Relaxed structures: LaMn2SiN

In LaMn2SiN, one Mn atom in 12 was replaced by Fe or Bi. All runs used one cell of 30 atoms, in which the atoms and the lattice relaxed.

Fe substituting for Mn in LaMn2SiN (Cmcm), 1 in 12, spin-polarized, not the ground state, relaxed in PBEsol:
30
Lattice="5.725 -5.3147 0.0185 -5.7247 -5.3144 0.0186 3.8166 0.024 -6.9099" pbc="T T T"
N 3.817 -10.583 -6.865
N 5.723 -5.304 -6.888
Fe 5.718 -3.555 -6.488
Mn 1.903 -3.522 -6.473
Mn 3.83 -8.844 -6.437
Si 1.882 -8.185 -5.213
La 0.002 -5.818 -5.176
La 3.815 -5.816 -5.16
La 7.633 -5.814 -5.158
Si 0.008 -2.858 -5.175
Si 3.836 -2.874 -5.214
Mn 3.801 -8.852 -3.862
Mn 1.925 -3.534 -3.861
Mn 5.725 -3.532 -3.839
N -1.906 -5.301 -3.443
N 1.909 -5.3 -3.439
N 5.723 -5.297 -3.43
Mn -1.902 -7.083 -3.015
Mn 1.9 -7.08 -3.033
Mn 0.001 -1.757 -3.019
Si 0.01 -7.754 -1.667
Si 3.804 -7.755 -1.699
La -3.816 -4.793 -1.707
La 0.002 -4.784 -1.704
La 3.814 -4.785 -1.687
Si 1.912 -2.448 -1.682
Mn -1.898 -7.051 -0.406
Mn 1.915 -7.065 -0.383
Mn -0.015 -1.747 -0.422
N -1.905 -5.29 0.017

Bi substituting for Mn in LaMn2SiN (Cmcm), 1 in 12, spin-polarized, not the ground state, relaxed in PBEsol (doubtful):
30
Lattice="5.8796 -5.4428 -0.1634 -5.8844 -5.448 -0.1706 3.9167 -0.2177 -6.9364" pbc="T T T"
N 5.88 -6.218 -7.064
N 1.98 -5.612 -7.094
Mn 3.933 -9.233 -6.8
Bi 5.891 -3.608 -6.678
Mn 1.928 -3.803 -6.638
La 0.007 -6.086 -5.373
La 3.929 -6.112 -5.377
La 7.807 -6.109 -5.364
Si 2.076 -8.514 -5.118
Si -0.007 -3.123 -5.082
Si 3.792 -3.045 -5.007
Mn 3.981 -9.253 -4.162
Mn 1.903 -3.858 -4.037
Mn 5.862 -3.785 -4.014
N 5.833 -5.531 -3.652
N 1.953 -5.585 -3.595
N -1.918 -5.531 -3.627
Mn 1.969 -7.305 -3.163
Mn -1.933 -7.247 -3.233
Mn -0.054 -1.816 -3.112
Si 1.933 -2.398 -2.293
Si -0.019 -8.032 -2.174
Si 3.948 -8.031 -2.144
La -3.928 -4.976 -1.941
La 0.022 -5.013 -1.888
La 3.901 -4.997 -1.92
Mn 1.954 -7.619 -0.675
Mn -1.837 -7.188 -0.649
Mn -0.114 -1.727 -0.486
N -0.038 -10.827 -0.332
